Relaxed structures: Pm-3m LaMg(100) on P4/mbm Hf3Ge2(111)

8 cells of LaMg(100) on 2 of Hf3Ge2(111), with [001] along [01-1]; the film is strained by +1.8% and −2.6% in the plane and +0.4% along its normal. The learned potential PET-MAD placed the film on the substrate, for up to three pairs of terminations. DFT then relaxed up to 6 Å on each side of the interface, with the rest of the substrate held and the rest of the film rigid, and the same atoms of each slab alone.

The interface (32 Ge, 48 Hf, 24 La and 24 Mg atoms), relaxed in r2SCAN+rVV10:
128
Lattice="7.9886 0 0 -3.3981 15.6116 0 0 0 38.4" pbc="T T F"
Ge 7.359 2.165 7.668
Ge 5.66 9.97 7.668
Hf 6.277 4.56 8.165
Ge 4.108 6.254 8.213
Hf 4.578 12.366 8.165
Ge 2.409 14.06 8.213
Hf -1.539 7.657 8.961
Hf -3.238 15.463 8.961
Hf 5.343 1.081 9.077
Hf 3.352 3.756 9.13
Hf 1.483 6.244 9.099
Hf 3.644 8.886 9.077
Hf 1.653 11.562 9.13
Hf -0.216 14.05 9.099
Ge 2.566 1.136 9.442
Ge 0.867 8.941 9.442
Hf 0.476 2.866 10.064
Hf -1.223 10.672 10.064
Ge -0.653 5.45 10.519
Ge -2.352 13.256 10.519
Ge 5.679 3.362 10.566
Ge 3.98 11.168 10.566
Hf 4.601 5.953 10.997
Hf 2.902 13.759 10.997
Ge 2.474 7.656 11.29
Ge 0.775 15.462 11.29
Hf 6.535 1.161 12.01
Hf 3.578 2.474 12.001
Hf 1.703 5.072 11.975
Hf -0.222 7.689 11.977
Hf 4.835 8.966 12.01
Hf 1.878 10.279 12.001
Hf 0.003 12.878 11.975
Hf -1.922 15.495 11.977
Ge 0.866 2.516 12.713
Ge -0.833 10.322 12.713
Hf 6.754 4.223 13.01
Hf 5.055 12.029 13.01
Ge 4.023 4.733 13.478
Ge 5.665 6.771 13.478
Ge 2.324 12.539 13.478
Ge 3.966 14.577 13.478
Hf 1.232 15.107 13.931
Hf 2.932 7.297 13.951
Ge 2.522 1.179 14.271
Ge 0.822 8.978 14.31
Hf 1.915 3.827 14.948
Hf -1.699 14.237 14.915
Hf -0.204 1.213 14.967
Hf 4.824 2.538 15.005
Hf 0.002 6.44 14.983
Hf -1.902 9.013 14.977
Hf 3.122 10.344 15.013
Hf 0.213 11.614 14.95
Ge -0.782 3.845 15.689
Ge -2.46 11.659 15.652
Hf 5.094 5.541 15.959
Hf 3.411 13.368 15.978
Ge 0.644 13.855 16.307
Ge 5.663 0.313 16.4
Ge 2.364 6.048 16.375
Ge 3.995 8.108 16.434
Hf 2.905 0.78 16.954
Hf 1.29 8.594 17.015
Ge 0.825 2.549 17.378
Ge -0.784 10.331 17.724
Hf 1.62 11.637 17.735
Hf 3.298 3.795 17.824
Hf -1.617 7.721 17.799
Hf 4.416 10.39 17.807
Hf -1.426 13.101 17.818
Hf 4.602 15.553 17.825
Hf 6.047 2.477 17.933
Hf 0.284 5.319 17.878
Ge 5.652 5.207 18.675
Hf 1.51 14.625 18.7
Hf 3.401 6.741 18.793
Ge 3.919 13.097 18.867
Ge 3.874 1.571 19.52
Ge 2.921 9.31 19.738
La 1.115 3.168 20.385
La -1.669 15.105 20.63
La 0.763 7.564 20.651
La -2.167 11.242 20.679
La 1.75 11.834 20.882
La 5.476 7.516 21.041
La 2.612 15.532 21.088
La 5.34 3.688 21.19
Mg 3.014 5.699 22.509
Mg 3.253 9.404 22.676
Mg 3.23 1.617 22.826
Mg -0.298 5.442 23.021
Mg -0.181 9.595 23.01
Mg 4.095 13.342 23.014
Mg -0.342 1.808 23.115
Mg -0.244 13.366 23.081
La 5.518 7.513 24.743
La 5.353 3.681 24.815
La 1.941 15.384 24.847
La 1.612 3.683 24.95
La -2.283 11.304 24.881
La 1.839 11.477 24.948
La 1.622 7.534 25.012
La -2.061 15.344 24.997
Mg 3.398 1.686 26.893
Mg 7.393 1.686 26.893
Mg -0.447 5.589 26.893
Mg 3.547 5.589 26.893
Mg -0.298 9.492 26.893
Mg 3.696 9.492 26.893
Mg -0.149 13.394 26.893
Mg 3.845 13.394 26.893
La 1.473 3.636 28.891
La 5.468 3.636 28.891
La 1.623 7.539 28.891
La 5.617 7.539 28.891
La -2.223 11.442 28.891
La 1.772 11.442 28.891
La -2.074 15.345 28.891
La 1.921 15.345 28.891
Mg 3.397 1.681 30.884
Mg 7.392 1.681 30.884
Mg -0.448 5.584 30.884
Mg 3.547 5.584 30.884
Mg -0.299 9.487 30.884
Mg 3.696 9.487 30.884
Mg -0.15 13.39 30.884
Mg 3.845 13.39 30.884

The strained slab of Pm-3m LaMg(100) alone (24 La and 24 Mg atoms), relaxed in r2SCAN+rVV10:
48
Lattice="7.9886 0 0 -3.3981 15.6116 0 0 0 23.04" pbc="T T F"
La 1.457 3.615 6.632
La 5.449 3.624 6.637
La 1.61 7.539 6.63
La 5.595 7.534 6.637
La -2.24 11.432 6.63
La 1.756 11.428 6.626
La -2.092 15.335 6.63
La 1.903 15.34 6.626
Mg 3.381 1.673 8.499
Mg 7.373 1.671 8.495
Mg -0.455 5.581 8.489
Mg 3.521 5.577 8.494
Mg -0.313 9.483 8.495
Mg 3.678 9.488 8.499
Mg -0.161 13.386 8.49
Mg 3.824 13.384 8.489
La 1.452 3.625 10.459
La 5.451 3.633 10.455
La 1.605 7.534 10.459
La 5.599 7.532 10.454
La -2.238 11.438 10.457
La 1.754 11.438 10.46
La -2.093 15.333 10.457
La 1.905 15.339 10.46
Mg 3.382 1.677 12.424
Mg 7.376 1.677 12.424
Mg -0.464 5.58 12.424
Mg 3.531 5.58 12.424
Mg -0.315 9.483 12.424
Mg 3.68 9.483 12.424
Mg -0.166 13.386 12.424
Mg 3.829 13.386 12.424
La 1.457 3.627 14.421
La 5.451 3.627 14.421
La 1.606 7.53 14.421
La 5.6 7.53 14.421
La -2.24 11.433 14.421
La 1.755 11.433 14.421
La -2.091 15.336 14.421
La 1.904 15.336 14.421
Mg 3.381 1.672 16.414
Mg 7.375 1.672 16.414
Mg -0.465 5.575 16.414
Mg 3.53 5.575 16.414
Mg -0.315 9.478 16.414
Mg 3.679 9.478 16.414
Mg -0.166 13.381 16.414
Mg 3.828 13.381 16.414

The interface (32 Ge, 48 Hf, 24 La and 24 Mg atoms), relaxed in r2SCAN+rVV10:
128
Lattice="7.9886 0 0 -3.3981 15.6116 0 0 0 36" pbc="T T F"
Hf -0.09 3.292 6.523
Ge 5.761 5.011 6.521
Hf -1.789 11.098 6.523
Ge 4.061 12.817 6.521
Hf 5.031 2.437 7.415
Hf 3.117 4.89 7.39
Hf 0.124 6.273 7.425
Hf 5.312 7.616 7.387
Hf 3.332 10.243 7.415
Hf 1.418 12.696 7.39
Hf -1.575 14.079 7.425
Hf 3.614 15.422 7.387
Ge 2.512 7.627 7.684
Ge 0.813 15.433 7.684
Hf 2.114 1.522 8.32
Hf 0.415 9.328 8.32
Ge 7.368 2.027 8.87
Ge 1.029 4.076 8.875
Ge 5.669 9.833 8.87
Ge -0.67 11.882 8.875
Hf 6.288 4.588 9.308
Hf 4.589 12.394 9.308
Ge 4.168 6.294 9.57
Ge 2.469 14.1 9.57
Hf 5.26 1.101 10.272
Hf 3.408 3.699 10.255
Hf 1.489 6.333 10.274
Hf -1.443 7.588 10.251
Hf 3.561 8.907 10.272
Hf 1.709 11.504 10.255
Hf -0.21 14.139 10.274
Hf -3.142 15.394 10.251
Ge 2.56 1.155 10.984
Ge 0.861 8.961 10.984
Hf 0.459 2.847 11.319
Hf -1.24 10.653 11.319
Ge 5.722 3.364 11.767
Ge -0.625 5.402 11.767
Ge 4.023 11.17 11.767
Ge -2.324 13.208 11.767
Hf 4.624 5.929 12.242
Hf 2.925 13.735 12.242
Ge 2.509 7.623 12.546
Ge 0.827 15.434 12.581
Hf -0.211 7.648 13.234
Hf 4.84 8.963 13.247
Hf 1.918 10.286 13.229
Hf -1.888 15.456 13.241
Hf 6.525 1.173 13.305
Hf 3.615 2.474 13.266
Hf 1.688 5.07 13.279
Hf -0.008 12.886 13.293
Ge 0.897 2.473 13.995
Ge -0.77 10.269 13.966
Hf 6.764 4.173 14.244
Hf 5.109 12.003 14.233
Ge 4.026 4.719 14.736
Ge 5.672 6.723 14.702
Ge 2.367 12.523 14.7
Ge 4.032 14.588 14.718
Hf 2.932 7.299 15.184
Hf 1.252 15.055 15.272
Ge 2.517 1.142 15.696
Ge 0.838 8.96 15.816
Hf 3.265 10.254 16.038
Hf 0.063 6.356 16.074
Hf -1.934 8.94 16.14
Hf 4.89 2.52 16.184
Hf 1.928 3.868 16.185
Hf 0.283 11.632 16.174
Hf -1.546 14.088 16.186
Hf -0.229 1.184 16.274
Ge -0.767 3.912 16.944
Ge -2.456 11.527 16.92
Hf 3.5 13.361 17.074
Hf 4.949 5.613 17.217
Ge 5.603 0.409 17.73
Ge 2.209 6.218 17.726
Ge 4.032 8.265 17.812
Ge 0.861 13.653 17.958
La 2.688 0.573 18.764
La -0.795 7.465 19.166
La 2.909 11.091 19.354
La 6.455 2.846 19.548
La -1.115 11.92 19.482
La 2.592 3.861 19.631
La 3.517 14.876 20.027
La 2.917 7.466 20.412
Mg 5.183 5.439 21.497
Mg 0.623 9.551 21.612
Mg 4.412 1.342 21.731
Mg 5.252 9.517 21.704
Mg 0.925 13.348 21.747
Mg 0.842 1.561 21.769
Mg 0.479 5.346 21.752
Mg -2.738 13.105 22.046
La 2.818 3.622 23.611
La 2.865 7.38 23.631
La 2.965 11.25 23.579
La -1.125 7.418 23.704
La 6.663 3.384 23.751
La -0.853 15.189 23.842
La 3.13 15.204 23.786
La -0.9 11.302 23.956
Mg 0.65 1.533 25.737
Mg 4.645 1.533 25.737
Mg 0.8 5.436 25.737
Mg 4.794 5.436 25.737
Mg 0.949 9.339 25.737
Mg 4.943 9.339 25.737
Mg 1.098 13.242 25.737
Mg 5.092 13.242 25.737
La 2.72 3.484 27.735
La 6.714 3.484 27.735
La -1.125 7.387 27.735
La 2.869 7.387 27.735
La -0.976 11.289 27.735
La 3.018 11.289 27.735
La -0.827 15.192 27.735
La 3.167 15.192 27.735
Mg 0.65 1.529 29.728
Mg 4.644 1.529 29.728
Mg 0.799 5.431 29.728
Mg 4.793 5.431 29.728
Mg 0.948 9.334 29.728
Mg 4.942 9.334 29.728
Mg 1.097 13.237 29.728
Mg 5.091 13.237 29.728

The slab of P4/mbm Hf3Ge2(111) alone (32 Ge and 48 Hf atoms), relaxed in r2SCAN+rVV10:
80
Lattice="7.9886 0 0 -3.3981 15.6116 0 0 0 25.6" pbc="T T F"
Hf -0.09 3.292 7.206
Ge 5.761 5.011 7.204
Hf -1.789 11.098 7.206
Ge 4.061 12.817 7.204
Hf 5.031 2.437 8.098
Hf 3.117 4.89 8.073
Hf 0.124 6.273 8.108
Hf 5.312 7.616 8.07
Hf 3.332 10.243 8.098
Hf 1.418 12.696 8.073
Hf -1.575 14.079 8.108
Hf 3.614 15.422 8.07
Ge 2.512 7.627 8.367
Ge 0.813 15.433 8.367
Hf 2.114 1.522 9.003
Hf 0.415 9.328 9.003
Ge 7.368 2.027 9.553
Ge 1.029 4.076 9.558
Ge 5.669 9.833 9.553
Ge -0.67 11.882 9.558
Hf 6.288 4.588 9.991
Hf 4.589 12.394 9.991
Ge 4.168 6.294 10.253
Ge 2.469 14.1 10.253
Hf 3.408 3.699 10.938
Hf -1.443 7.588 10.934
Hf 1.709 11.504 10.938
Hf -3.142 15.394 10.934
Hf 5.26 1.101 10.955
Hf 1.489 6.333 10.957
Hf 3.561 8.907 10.955
Hf -0.21 14.139 10.957
Ge 2.56 1.155 11.667
Ge 0.861 8.961 11.667
Hf 0.459 2.847 12.002
Hf -1.24 10.653 12.002
Ge 5.722 3.364 12.45
Ge -0.625 5.402 12.45
Ge 4.023 11.17 12.45
Ge -2.324 13.208 12.45
Hf 4.624 5.929 12.925
Hf 2.925 13.735 12.925
Ge 2.519 7.627 13.214
Ge 0.82 15.433 13.213
Hf 6.539 1.164 13.935
Hf 3.626 2.472 13.938
Hf 1.694 5.069 13.936
Hf -0.192 7.646 13.929
Hf 4.84 8.97 13.936
Hf 1.927 10.277 13.938
Hf -0.005 12.875 13.937
Hf -1.891 15.452 13.929
Ge 0.917 2.472 14.666
Ge -0.781 10.277 14.666
Hf 6.791 4.182 14.931
Hf 5.093 11.988 14.93
Ge 4.019 4.706 15.409
Ge 5.704 6.77 15.397
Ge 2.32 12.511 15.409
Ge 4.005 14.576 15.397
Hf 2.919 7.307 15.829
Hf 1.22 15.113 15.829
Ge 2.497 1.203 16.454
Ge 0.798 9.008 16.456
Hf 7.696 1.184 16.898
Hf 4.938 2.463 16.895
Hf 1.899 3.916 16.899
Hf 0.084 6.357 16.894
Hf 5.997 8.99 16.898
Hf 3.24 10.268 16.895
Hf 0.2 11.721 16.9
Hf -1.614 14.162 16.895
Ge -0.769 3.828 17.746
Ge -2.468 11.634 17.746
Hf 5.103 5.56 17.762
Hf 3.404 13.366 17.761
Ge 5.7 0.185 18.409
Ge 2.493 6.069 18.405
Ge 4.002 7.99 18.407
Ge 0.794 13.876 18.402

The interface (32 Ge, 48 Hf, 24 La and 24 Mg atoms), relaxed in r2SCAN+rVV10:
128
Lattice="7.9886 0 0 -3.3981 15.6116 0 0 0 35.84" pbc="T T F"
Ge 7.359 2.165 6.811
Ge 5.66 9.97 6.811
Hf 6.277 4.56 7.308
Hf 4.578 12.366 7.308
Ge 4.108 6.254 7.357
Ge 2.409 14.06 7.357
Hf -1.539 7.657 8.105
Hf -3.238 15.463 8.105
Hf 5.343 1.081 8.22
Hf 1.483 6.244 8.242
Hf 3.644 8.886 8.22
Hf -0.216 14.05 8.242
Hf 3.352 3.756 8.274
Hf 1.653 11.562 8.274
Ge 2.566 1.136 8.585
Ge 0.867 8.941 8.585
Hf 0.476 2.866 9.207
Hf -1.223 10.672 9.207
Ge 5.679 3.362 9.71
Ge -0.653 5.45 9.663
Ge 3.98 11.168 9.71
Ge -2.352 13.256 9.663
Hf 4.601 5.953 10.14
Hf 2.902 13.759 10.14
Ge 2.474 7.656 10.433
Ge 0.775 15.462 10.433
Hf 3.578 2.474 11.144
Hf 1.703 5.072 11.118
Hf -0.222 7.689 11.12
Hf 1.878 10.279 11.144
Hf 0.003 12.878 11.118
Hf -1.922 15.495 11.12
Hf 6.535 1.161 11.154
Hf 4.835 8.966 11.154
Ge 0.866 2.516 11.856
Ge -0.833 10.322 11.856
Hf 6.754 4.223 12.153
Hf 5.055 12.029 12.153
Ge 4.023 4.733 12.621
Ge 5.665 6.771 12.621
Ge 2.324 12.539 12.621
Ge 3.966 14.577 12.621
Hf 2.926 7.281 13.11
Hf 1.217 15.095 13.085
Ge 2.513 1.182 13.415
Ge 0.826 8.982 13.411
Hf -0.218 1.204 14.1
Hf 4.834 2.523 14.124
Hf 1.926 3.858 14.105
Hf -0.005 6.44 14.137
Hf -1.897 9.017 14.085
Hf 3.129 10.344 14.137
Hf 0.21 11.641 14.086
Hf -1.714 14.24 14.111
Ge -0.794 3.861 14.803
Ge -2.499 11.661 14.826
Hf 5.082 5.562 15.116
Hf 3.374 13.343 15.121
Ge 4.013 8.157 15.55
Ge 0.618 13.865 15.549
Ge 5.666 0.269 15.56
Ge 2.335 6.087 15.634
Hf 2.952 0.814 16.075
Hf 1.256 8.619 16.074
Ge 0.848 2.517 16.418
Ge -0.875 10.347 16.425
Hf 1.51 11.614 16.933
Hf 6.07 2.495 16.965
Hf 3.258 3.861 16.978
Hf -1.583 7.733 17.015
Hf -3.348 15.522 16.958
Hf 0.222 5.15 17.086
Hf 4.355 10.377 17.088
Hf -1.464 13.081 17.051
Ge 5.56 5.122 17.843
Ge 3.85 13.035 17.848
Hf 3.607 7.018 17.961
Hf 1.553 14.619 17.99
Ge 4.037 1.728 18.62
Ge 2.273 9.377 18.588
Mg 1.185 2.688 19.025
Mg 0.891 7.205 19.026
Mg -0.934 10.675 19.08
Mg -1.243 15.445 19.13
Mg 6.748 0.546 19.601
Mg 2.465 11.658 19.747
Mg 6.325 3.439 19.875
Mg 6.199 6.774 19.918
La 3.491 4.891 20.566
La 4.907 13.369 20.913
La 4.444 9.214 20.953
La 0.374 13.282 21.319
La 0.67 9.209 21.537
La 4.033 1.229 21.595
La 0.451 5.084 21.666
La 0.43 1.57 22.026
Mg 5.903 3.547 23.149
Mg 6.181 7.114 23.139
Mg 2.776 11.427 23.088
Mg 2.651 7.135 23.325
Mg -1.546 11.2 23.261
Mg 2.848 14.916 23.3
Mg 2.55 3.49 23.572
Mg -1.358 14.905 23.563
La 0.227 1.401 25.392
La 4.221 1.401 25.392
La 0.376 5.304 25.392
La 4.37 5.304 25.392
La 0.525 9.207 25.392
La 4.519 9.207 25.392
La 0.674 13.11 25.392
La 4.668 13.11 25.392
Mg 2.302 3.351 27.371
Mg 6.296 3.351 27.371
Mg -1.543 7.254 27.371
Mg 2.451 7.254 27.371
Mg -1.394 11.157 27.371
Mg 2.6 11.157 27.371
Mg -1.245 15.06 27.371
Mg 2.749 15.06 27.371
La 0.229 1.399 29.23
La 4.223 1.399 29.23
La 0.377 5.301 29.23
La 4.372 5.301 29.23
La 0.527 9.204 29.23
La 4.521 9.204 29.23
La 0.676 13.107 29.23
La 4.67 13.107 29.23

The strained slab of Pm-3m LaMg(100) alone (24 La and 24 Mg atoms), relaxed in r2SCAN+rVV10:
48
Lattice="7.9886 0 0 -3.3981 15.6116 0 0 0 23.04" pbc="T T F"
Mg 2.168 3.291 6.527
Mg 6.405 3.308 6.526
Mg -1.43 7.319 6.524
Mg 2.326 7.312 6.528
Mg -1.316 11.096 6.521
Mg 2.488 11.053 6.519
Mg -1.342 15.134 6.522
Mg 2.84 15.169 6.516
La 4.216 1.414 8.619
La 0.369 5.308 8.636
La 4.366 5.308 8.569
La 4.517 9.202 8.62
La 0.673 13.147 8.583
La 4.655 13.081 8.583
La 0.22 1.398 8.665
La 0.514 9.216 8.666
Mg 2.317 3.377 10.613
Mg 6.265 3.375 10.613
Mg 2.464 7.242 10.612
Mg 6.411 7.237 10.615
Mg -1.401 11.188 10.608
Mg 2.59 11.182 10.605
Mg -1.257 15.04 10.607
Mg 2.739 15.044 10.607
La 0.221 1.405 12.589
La 4.215 1.405 12.589
La 0.37 5.308 12.589
La 4.364 5.308 12.589
La 0.519 9.211 12.589
La 4.513 9.211 12.589
La 0.668 13.114 12.589
La 4.662 13.114 12.589
Mg 2.296 3.355 14.568
Mg 6.29 3.355 14.568
Mg -1.55 7.258 14.568
Mg 2.445 7.258 14.568
Mg -1.4 11.161 14.568
Mg 2.594 11.161 14.568
Mg -1.251 15.064 14.568
Mg 2.743 15.064 14.568
La 0.222 1.402 16.427
La 4.217 1.402 16.427
La 0.371 5.305 16.427
La 4.366 5.305 16.427
La 0.52 9.208 16.427
La 4.515 9.208 16.427
La 0.669 13.111 16.427
La 4.664 13.111 16.427
